Relaxed crystal structures

RbBO2 (Fd-3m), relaxed in r2SCAN:
{"group": "Fd-3m", "origin": 2, "cell": {"a": 6.991}, "sites": [["B", "8a", 0.125, 0.125, 0.125], ["Rb", "8b", 0.375, 0.375, 0.375], ["O", "16c", 0, 0, 0]]}

RbBO2 (Fd-3m), relaxed in PBEsol:
{"group": "Fd-3m", "origin": 2, "cell": {"a": 6.972}, "sites": [["B", "8a", 0.125, 0.125, 0.125], ["Rb", "8b", 0.375, 0.375, 0.375], ["O", "16c", 0, 0, 0]]}

RbB3O5 (I-4), relaxed in r2SCAN:
{"group": "I-4", "cell": {"a": 4.439, "c": 11.292}, "sites": [["B", "2a", 0, 0, 0], ["B", "4f", 0, 0.5, 0.8735], ["O", "8g", 0.2482, 0.1079, 0.0743], ["O", "2d", 0, 0.5, 0.75], ["Rb", "2c", 0, 0.5, 0.25]]}

RbB3O5 (C2), relaxed in r2SCAN:
{"group": "C2", "cell": {"a": 6.134, "b": 6.676, "c": 5.782, "beta": 115.99}, "sites": [["Rb", "2a", 0, 0, 0], ["B", "2b", 0, 0.7784, 0.5], ["B", "4c", 0.0961, 0.4972, 0.2482], ["O", "2a", 0, 0.4163, 0], ["O", "4c", 0.0297, 0.6563, 0.7222], ["O", "4c", 0.2104, 0.9126, 0.5589]]}

Rb2Ti3O7 (R-3m), relaxed in PBEsol:
{"group": "R-3m", "cell": {"a": 5.749, "c": 21.103}, "sites": [["Rb", "6c", 0, 0, 0.2448], ["Ti", "3a", 0, 0, 0], ["Ti", "6c", 0, 0, 0.413], ["O", "3b", 0, 0, 0.5], ["O", "18h", 0.1621, 0.8379, 0.053]]}

Rb2Ti3O7 (C2/m), relaxed in r2SCAN:
{"group": "C2/m", "cell": {"a": 9.785, "b": 5.796, "c": 7.224, "beta": 112.69}, "sites": [["Rb", "4i", 0.2573, 0, 0.6811], ["Ti", "2a", 0, 0, 0], ["Ti", "4i", 0.3817, 0, 0.2308], ["O", "2d", 0, 0.5, 0.5], ["O", "4i", 0.1952, 0, 0.2268], ["O", "8j", 0.0736, 0.2414, 0.8708]]}
